Relaxed point defects in TlCl (Pnma)

Each is one defect in a periodic cell, named by the atoms that it adds and removes. Nearby atoms may have rearranged, and its site needn't be the most stable one. Unless it was free, the lattice is the bulk crystal's, which may come from another functional.

Tl in place of one Cl atom (Cl23Tl25, charge +1, atomic moments summing to 0.4 μB), relaxed in r2SCAN+rVV10:
48
Lattice="-8.041 0 6.2031 -8.041 0 -6.2031 0 -14.2097 0" pbc="T T T"
Tl -6.244 -13.031 -4.574
Tl -8.498 -5.925 -4.409
Tl -8.629 -10.595 -4.296
Tl -8.627 -1.252 -4.3
Cl -10.6 -8.292 -4.12
Cl -10.602 -3.557 -4.114
Cl -10.583 -13.029 -3.976
Cl -5.588 -10.901 -2.403
Cl -5.589 -0.952 -2.4
Cl -5.517 -5.923 -2.175
Tl -7.547 -8.282 -1.893
Tl -7.548 -3.566 -1.898
Tl -7.891 -13.027 -1.553
Tl -11.655 -8.131 -1.382
Tl -11.655 -3.717 -1.377
Tl -3.543 -13.029 -1.258
Tl -11.64 -13.028 -1.16
Tl -3.61 -8.36 -1.246
Tl -3.609 -3.49 -1.243
Cl -9.484 -5.923 -1.023
Cl -1.621 -5.925 -0.962
Cl -1.505 -10.665 -0.922
Cl -9.613 -10.511 -0.909
Cl -9.616 -1.336 -0.912
Cl -1.507 -1.185 -0.925
Cl -14.571 -8.289 0.932
Cl -6.506 -8.335 0.874
Cl -14.572 -3.559 0.928
Cl -6.507 -3.513 0.87
Tl -12.276 -10.407 1.101
Tl -4.497 -5.927 1.141
Tl -12.277 -1.441 1.105
Cl -6.588 -13.03 1.176
Tl -4.509 -10.733 1.295
Tl -12.523 -5.924 1.275
Tl -4.507 -1.118 1.302
Tl -8.413 -5.928 1.796
Tl -8.482 -10.549 1.881
Tl -8.484 -1.297 1.875
Cl -10.428 -13.028 2.216
Cl -10.52 -8.208 2.2
Cl -10.518 -3.641 2.203
Cl -5.598 -5.924 3.92
Cl -5.538 -10.665 4.1
Cl -5.538 -1.188 4.105
Tl -7.626 -13.031 4.269
Tl -7.624 -8.275 4.393
Tl -7.626 -3.573 4.39

Tl in place of one Cl atom (Cl23Tl25, charge -1, atomic moments summing to 1.2 μB), loosely relaxed in r2SCAN+rVV10:
48
Lattice="-8.041 0 6.2031 -8.041 0 -6.2031 0 -14.2097 0" pbc="T T T"
Tl -8.46 -10.647 -4.384
Tl -8.46 -1.199 -4.388
Tl -8.493 -5.927 -4.286
Cl -10.546 -13.028 -4.087
Cl -10.635 -8.209 -4.029
Cl -10.634 -3.643 -4.024
Cl -5.565 -5.922 -2.191
Cl -5.517 -10.563 -2.145
Cl -5.518 -1.287 -2.142
Tl -7.674 -13.033 -1.84
Tl -7.643 -8.335 -1.843
Tl -7.646 -3.514 -1.846
Tl -3.614 -13.029 -1.366
Tl -11.643 -8.274 -1.251
Tl -11.663 -13.03 -1.237
Tl -3.593 -8.262 -1.223
Tl -11.644 -3.576 -1.247
Tl -3.591 -3.587 -1.218
Cl -1.574 -10.621 -0.962
Cl -1.575 -1.228 -0.964
Cl -9.578 -10.639 -0.915
Cl -9.584 -5.923 -0.9
Cl -1.473 -5.924 -0.875
Cl -9.582 -1.211 -0.917
Cl -6.439 -13.028 0.92
Cl -6.551 -8.353 0.925
Cl -14.6 -8.242 0.902
Cl -14.601 -3.609 0.899
Cl -6.551 -3.496 0.922
Tl -14.456 -13.028 1.113
Tl -4.414 -10.666 1.234
Tl -12.507 -10.548 1.198
Tl -4.517 -5.926 1.218
Tl -12.508 -1.299 1.202
Tl -4.413 -1.183 1.235
Tl -12.479 -5.925 1.283
Tl -8.437 -5.927 1.814
Tl -8.47 -10.793 1.929
Tl -8.471 -1.054 1.925
Cl -10.589 -13.028 2.063
Cl -10.482 -8.208 2.258
Cl -10.481 -3.642 2.261
Cl -5.522 -10.613 3.969
Cl -5.54 -5.923 4.008
Cl -5.523 -1.236 3.971
Tl -7.626 -8.277 4.31
Tl -7.627 -3.57 4.306
Tl -7.582 -13.031 4.537

Tl in place of one Cl atom (Cl23Tl25, charge -3, atomic moments summing to 0.4 μB), relaxed in r2SCAN+rVV10:
48
Lattice="-8.041 0 6.2031 -8.041 0 -6.2031 0 -14.2097 0" pbc="T T T"
Tl -6.34 -13.03 -4.53
Tl -8.5 -10.736 -4.405
Tl -8.499 -1.111 -4.412
Tl -8.443 -5.925 -4.289
Cl -10.627 -13.027 -4.17
Cl -10.648 -8.11 -3.979
Cl -10.652 -3.74 -3.975
Cl -5.502 -10.225 -2.169
Cl -5.506 -5.923 -2.229
Cl -5.502 -1.625 -2.166
Tl -4.159 -13.031 -1.982
Tl -7.723 -8.271 -1.868
Tl -7.726 -3.575 -1.87
Tl -8.18 -13.032 -1.696
Tl -11.605 -13.033 -1.151
Tl -11.712 -8.299 -1.206
Tl -3.512 -8.161 -1.203
Tl -3.51 -3.688 -1.199
Tl -11.716 -3.553 -1.208
Cl -1.58 -10.611 -1.03
Cl -1.582 -1.234 -1.034
Cl -9.587 -10.375 -0.854
Cl -9.662 -5.924 -0.851
Cl -1.271 -5.923 -0.905
Cl -9.59 -1.474 -0.851
Cl -6.34 -13.026 0.704
Cl -14.669 -8.262 0.84
Cl -14.669 -3.59 0.838
Cl -6.536 -8.338 0.9
Cl -6.538 -3.51 0.901
Tl -4.275 -10.686 1.062
Tl -4.274 -1.162 1.066
Tl -12.518 -10.589 1.179
Tl -12.481 -5.926 1.239
Tl -4.537 -5.927 1.215
Tl -12.522 -1.266 1.183
Cl -10.337 -13.028 1.773
Tl -8.422 -5.926 1.801
Tl -8.224 -11.031 2.174
Tl -8.223 -0.814 2.172
Cl -10.482 -8.139 2.277
Cl -10.481 -3.711 2.277
Cl -5.382 -10.639 3.904
Cl -5.385 -1.211 3.905
Cl -5.606 -5.925 3.955
Tl -7.596 -8.328 4.224
Tl -7.594 -3.519 4.222
Tl -7.427 -13.029 4.944
